Relaxed structures: amorphous Fe76B16Co8

A learned potential made each cell by melting and quenching, and DFT then relaxed it at 0 K.

A cell of the glass, with its volume free (16 B, 8 Co and 76 Fe atoms), relaxed in r2SCAN:
100
Lattice="10.2757 0 0 0 10.2757 0 0 0 10.2757" pbc="T T T"
Fe 9.878 9.607 0.027
B 2.34 1.666 0.128
Fe 5.169 6.634 0.137
Fe 8.809 7.395 0.249
Fe 1.57 3.57 0.254
Fe 2.033 9.76 0.309
B 6.801 8.091 0.574
Fe 8.444 5.042 0.821
Fe 4.13 0.77 0.879
Fe 5.979 4.48 0.852
Fe 2.937 7.33 0.931
Fe 0.6 5.686 0.98
Fe 0.347 1.703 1.122
Fe 6.74 0.368 1.441
Fe 8.008 2.658 1.363
B 9.964 3.672 1.396
Fe 3.436 4.745 1.372
Fe 0.707 8.13 1.826
Fe 5.379 2.521 1.895
Fe 7.027 6.437 2.073
B 9.23 6.731 2.247
Fe 5.505 8.572 2.161
Fe 8.096 8.556 2.159
Fe 9.022 0.341 2.361
Fe 2.646 1.902 2.375
B 2.234 6.091 2.45
Fe 3.098 9.369 2.422
Fe 1.33 4.008 2.716
B 4.838 4.403 2.791
Fe 4.361 6.555 2.842
Fe 6.916 4.085 3.116
Fe 9.142 4.763 3.064
Co 1.025 0.161 3.22
Fe 4.926 0.615 3.165
Fe 9.67 2.478 3.214
Fe 0.601 6.276 3.584
Fe 7.174 1.681 3.802
Fe 9.837 8.627 3.84
Co 7.053 9.623 4.027
Co 3.035 4.861 4.106
Fe 2.235 7.878 4.207
Fe 4.904 2.92 4.344
B 5.285 5.2 4.279
Co 6.191 7.159 4.342
Fe 4.494 8.835 4.336
Fe 8.474 6.682 4.374
Fe 2.942 0.452 4.667
Fe 1.258 2.375 4.672
Fe 9.551 0.729 5.088
Fe 8.576 3.041 5.298
Fe 0.367 4.542 5.274
Fe 7.132 4.892 5.33
B 1.872 6.125 5.311
Fe 5.339 0.733 5.522
Fe 4.08 6.645 5.468
B 6.471 2.625 5.81
Fe 8.483 8.893 5.761
Fe 10.257 6.938 5.938
Fe 0.838 9.179 5.912
Fe 3.229 2.669 6.017
Fe 5.933 8.645 6.217
Fe 5.061 4.383 6.278
B 1.299 3.33 6.59
Fe 3.437 9.087 6.59
Fe 7.492 0.886 6.717
Co 2.647 4.897 6.668
Fe 7.482 6.968 6.693
B 3.728 0.818 6.777
Fe 1.564 1 6.794
Fe 8.948 5.098 7.131
Fe 9.834 2.463 7.248
Fe 2.041 7.154 7.215
B 6.645 5.236 7.312
Fe 5.091 2.239 7.51
Fe 7.424 3.276 7.644
B 7.551 9.071 7.582
Fe 4.757 6.466 7.74
Fe 9.503 10.192 7.673
B 3.852 3.94 7.948
Fe 5.491 10.096 8.003
Fe 9.364 7.705 8.116
Fe 0.819 5.179 8.155
Co 1.37 9.277 8.255
Fe 2.172 2.944 8.356
Co 6.467 7.803 8.748
Fe 3.319 0.627 8.802
Fe 5.565 4.367 8.878
Fe 3.468 8.163 8.965
Fe 0.73 1.234 9.139
Co 7.531 5.628 9.052
Fe 2.985 5.482 9.318
B 9.592 5.901 9.343
Fe 8.57 1.55 9.491
Fe 9.592 3.703 9.482
Fe 1.033 7.395 9.603
Fe 7.619 9.689 9.553
Fe 6.13 1.771 9.682
B 7.419 3.567 9.784
Fe 3.964 2.961 9.975
Fe 5.13 9.256 10.209

A cell of the glass, with its volume free (16 B, 8 Co and 76 Fe atoms), relaxed in r2SCAN:
100
Lattice="10.2649 0 0 0 10.2649 0 0 0 10.2649" pbc="T T T"
Fe 3.067 4.532 0.015
Fe 8.923 6.021 0.048
Fe 7.259 9.88 0.046
Co 7.894 4.043 0.281
Fe 3.025 10.234 0.402
Fe 7 7.52 0.485
Fe 4.99 8.885 0.455
Fe 1.522 2.191 0.595
B 6.475 5.509 0.712
Fe 9.602 8.187 0.766
Fe 3.292 7.23 0.947
B 1.848 5.877 1.164
Fe 7.622 1.806 1.522
B 5.67 2.587 1.509
B 9.809 1.495 1.597
Fe 3.652 2.311 1.574
Fe 0.692 10.076 1.786
Fe 4.542 4.523 1.898
Co 5.399 0.509 2.038
Fe 9.469 3.559 2.073
Co 1.924 4.085 2.069
Fe 0.088 5.805 2.147
Fe 8.585 9.95 2.114
B 2.49 0.625 2.201
Fe 5.332 6.762 2.176
Fe 1.402 7.813 2.226
Fe 6.805 4.099 2.37
Fe 7.889 6.143 2.358
Fe 6.573 8.767 2.578
Fe 3.616 9.05 2.702
Fe 1.318 2.06 3.04
Fe 9.289 7.819 3.196
B 7.144 0.689 3.326
Fe 2.846 5.987 3.256
Fe 5.636 2.347 3.627
Fe 9.353 1.337 3.722
Fe 3.502 1.148 3.807
B 9.878 9.609 3.837
B 0.772 6.601 3.942
Fe 3.34 3.559 4.145
Fe 0.643 4.111 4.1
Fe 1.531 10.066 4.086
Fe 5.315 5.246 4.197
B 7.35 5.178 4.217
Fe 5.467 10.051 4.325
Fe 8.233 3.386 4.364
Fe 4.748 7.704 4.445
Fe 7.115 7.181 4.515
Fe 7.96 9.448 4.621
Fe 2.33 7.853 4.736
Fe 9.234 5.834 4.778
B 3.493 9.589 4.869
Fe 7.092 1.313 5.392
Fe 0.044 8.031 5.473
Fe 1.381 2.051 5.551
B 9.455 2.143 5.613
Co 1.346 5.675 5.7
Fe 9.826 0.079 5.843
Fe 5.658 3.551 5.855
Fe 3.669 5.864 5.894
Fe 4.184 1.245 5.991
Co 10.032 3.963 6.369
Fe 7.628 5.141 6.424
Fe 2.009 9.957 6.548
Fe 3.123 3.495 6.629
Fe 5.812 6.81 6.623
Fe 8.106 7.831 6.647
Fe 4.011 8.54 6.606
Fe 6.075 9.676 6.602
Co 7.944 2.714 6.868
Fe 1.901 7.418 7.122
B 2.517 1.587 7.383
Fe 9.925 1.579 7.721
Fe 5.627 2.076 7.737
Fe 9.899 6.197 7.685
Fe 8.071 10.25 7.696
B 4.001 6.82 7.827
Fe 4.857 4.717 7.922
Fe 0.218 8.928 8.037
B 6.804 3.84 8.131
Fe 2.406 5.407 8.205
Fe 4.07 0.114 8.305
Fe 1.272 3.25 8.257
Co 8.966 4.127 8.446
Co 5.837 8.293 8.534
B 6.174 0.18 8.613
Fe 7.068 5.875 8.706
Fe 8.472 8.084 8.948
Fe 1.534 0.615 8.965
Fe 2.983 8.362 9.034
Fe 7.567 1.936 9.145
Fe 3.436 2.446 9.124
Fe 4.885 6.358 9.742
Fe 1.037 6.962 9.774
Fe 9.57 0.178 9.972
Fe 9.683 2.504 10.008
Fe 5.597 3.701 10.011
Fe 5.295 1.245 10.147
Fe 0.561 4.62 10.181
B 1.186 9.058 10.174

A cell of the glass, with its volume free (16 B, 8 Co and 76 Fe atoms), relaxed in r2SCAN:
100
Lattice="10.2686 0 0 0 10.2686 0 0 0 10.2686" pbc="T T T"
Fe 0.745 1.286 0.191
B 0.806 5.314 0.174
Fe 2.573 7.337 0.194
Fe 7.097 9.244 0.405
Co 8.995 5.116 0.482
B 2.538 2.569 0.572
Fe 4.83 5.695 0.596
Fe 4.73 2.424 0.839
Fe 8.945 2.586 0.933
Fe 2.659 4.697 0.932
Fe 0.71 9.149 0.884
Fe 2.941 0.367 1.087
Fe 6.75 7.011 1.05
Fe 8.958 7.788 1.371
Fe 4.571 8.471 1.412
Fe 8.841 0.182 1.69
Fe 6.842 4.64 1.665
Fe 0.663 3.613 1.778
Fe 5.692 0.35 2.035
Fe 0.719 6.511 1.976
Fe 7.014 2.358 2.293
Fe 3.22 6.607 2.409
Co 2.286 8.867 2.558
Fe 0.92 0.873 2.652
Fe 2.739 2.486 2.72
Fe 4.405 4.249 2.65
Fe 5.548 6.458 2.863
B 9.098 2.005 3.043
Fe 8.813 4.15 3.035
Fe 6.955 8.61 2.952
Co 8.213 6.385 3.082
Fe 10.113 8.681 3.277
Fe 1.973 4.802 3.509
Fe 3.465 0.345 3.697
Fe 7.559 0.456 3.896
Fe 5.215 2.08 3.856
Fe 6.356 4.388 4.056
Fe 4.434 8.318 4.11
B 5.578 10.197 4.1
Fe 1.879 7.38 4.27
Co 0.268 3.217 4.392
Fe 10.154 5.964 4.447
B 1.371 9.758 4.391
Fe 9.782 0.682 4.525
Co 7.831 2.625 4.725
Fe 4.062 5.966 4.66
Fe 6.692 6.797 4.819
Fe 3.647 3.677 5.081
Fe 1.72 1.539 5.265
Fe 8.963 7.971 5.288
Fe 6.533 9.007 5.49
B 4.668 9.945 5.566
B 5.608 3.032 5.692
Fe 8.369 4.843 5.659
Fe 1.769 5.377 5.905
Co 2.769 9.342 5.885
B 3.035 7.228 5.995
Fe 6.323 1.04 6.12
Fe 3.984 1.541 6.255
Fe 5.926 5.124 6.277
Fe 8.337 10.083 6.446
Fe 9.21 1.985 6.538
Fe 1.017 7.75 6.478
Fe 0.486 10.067 6.531
Fe 4.964 7.629 6.618
Fe 0.109 3.974 6.954
Fe 7.344 7.201 7.074
B 2.344 0.656 7.221
Fe 7.033 3.218 7.191
B 4.722 3.593 7.182
Fe 3.722 5.484 7.157
Fe 9.715 6.28 7.216
Fe 2.489 3.189 7.306
Fe 4.225 9.843 7.734
B 7.549 1.346 7.945
Fe 9.41 8.562 7.895
Co 0.768 1.662 7.975
Fe 2.846 7.689 8.085
Fe 6.713 9.63 8.222
Fe 8.052 5.054 8.293
Fe 5.378 1.866 8.38
Co 1.762 5.51 8.534
Fe 5.652 5.556 8.523
Fe 8.994 2.879 8.843
Fe 1.476 9.555 8.81
B 10.053 4.994 8.923
Fe 9.171 0.457 9.017
Fe 3 1.354 9.123
Fe 3.838 3.787 9.215
B 3.64 5.986 9.211
Fe 7.949 7.302 9.328
Fe 5.138 7.847 9.283
Fe 1.107 3.428 9.506
Fe 0.195 7.152 9.582
B 3.388 9.169 9.684
Fe 6.545 3.568 9.792
Fe 5.026 0.062 10.002
B 7.065 5.527 10.042
B 9.221 8.911 9.978
Fe 7.098 1.32 10.149

A cell of the glass, with its volume free (16 B, 8 Co and 76 Fe atoms), relaxed in r2SCAN:
100
Lattice="10.2668 0 0 0 10.2668 0 0 0 10.2668" pbc="T T T"
Fe 8.079 6.386 -0.001
Fe 3.64 8.791 0.034
Fe 2.355 3.389 0.106
Fe 5.655 0.669 0.367
Fe 0.257 5.477 0.445
Fe 7.522 8.899 0.592
Fe 2.859 6.144 0.764
B 6.318 7.03 0.825
Fe 8.225 1.049 0.985
Fe 10.129 3.105 1.003
B 8.63 4.612 0.998
Fe 1.556 9.44 1.188
B 9.654 9.777 1.215
B 4.094 2.096 1.33
Fe 9.636 7.693 1.253
Fe 6.662 4.948 1.591
Fe 5.372 8.675 1.623
Fe 3.976 4.152 1.794
Co 6.011 2.717 1.884
Fe 3.762 0.094 2.038
Fe 2.117 2.028 2.222
Fe 1.547 4.586 2.22
Fe 1.348 7.144 2.418
Fe 10.213 1.003 2.498
Fe 5.08 6.445 2.504
Fe 7.526 7.199 2.523
Fe 8.301 3.182 2.589
B 0.154 9.083 2.716
Fe 6.297 0.573 2.8
Co 9.548 5.257 2.81
Fe 8.279 9.463 2.846
B 3.121 5.746 2.989
Fe 3.419 7.961 3.292
Co 4.294 2.025 3.465
Fe 1.891 9.935 3.663
Fe 9.64 7.42 3.841
Fe 0.454 3.153 3.87
Fe 5.077 4.556 3.87
Fe 5.949 8.496 3.88
Fe 2.83 3.833 4.074
Fe 7.483 5.388 4.115
Fe 8.798 1.594 4.296
Fe 6.6 2.718 4.27
Fe 4.294 10.027 4.441
Fe 1.497 5.743 4.499
B 0.708 1.18 4.56
Fe 9.746 9.768 4.587
Fe 7.094 0.082 5.013
Co 8.922 3.921 5.141
Fe 5.632 6.534 5.105
B 4.448 3.136 5.247
Fe 1.468 8.01 5.2
Co 2.545 1.786 5.342
Co 7.808 7.982 5.255
Fe 5.274 1.381 5.897
Fe 9.736 6.115 5.885
Fe 3.769 7.629 5.935
B 9.695 8.273 5.899
Fe 3.816 5.052 6.17
Fe 1.529 3.881 6.309
Fe 6.165 4.091 6.283
Fe 1.095 10.124 6.282
Fe 10.245 1.98 6.429
Fe 7.78 2.068 6.417
Co 7.552 6.042 6.588
Fe 3.404 10.129 6.571
Fe 5.935 8.866 6.708
Fe 8.75 10.024 6.903
B 6.633 0.52 7.093
Fe 1.618 6.25 7.105
B 2.321 8.348 7.171
Fe 3.964 2.682 7.322
Fe 8.772 4.001 7.446
Fe 5.365 6.434 7.591
Fe 0.281 8.228 7.642
B 4.038 8.692 7.951
B 0.233 0.381 8.099
Fe 1.858 1.778 8.068
B 5.095 4.331 8.127
Fe 7.991 7.842 8.122
Fe 6.318 2.423 8.201
Fe 4.815 0.341 8.399
Co 3.11 4.546 8.433
Fe 9.754 6.061 8.443
Fe 3.25 6.962 8.648
Fe 0.64 3.79 8.669
Fe 9.134 1.886 8.797
Fe 6.977 4.896 8.774
Fe 2.019 9.65 8.768
Fe 7.35 0.081 8.911
B 1.61 5.619 9.219
Fe 5.782 8.184 9.305
Fe 9.57 9.384 9.484
B 9.059 4.336 9.577
Fe 4.89 3.186 9.934
Fe 1.182 7.553 9.863
Fe 5.066 5.724 10.037
Fe 3.149 1.049 10.12
Fe 0.651 1.075 10.227
Fe 7.506 3.044 10.254
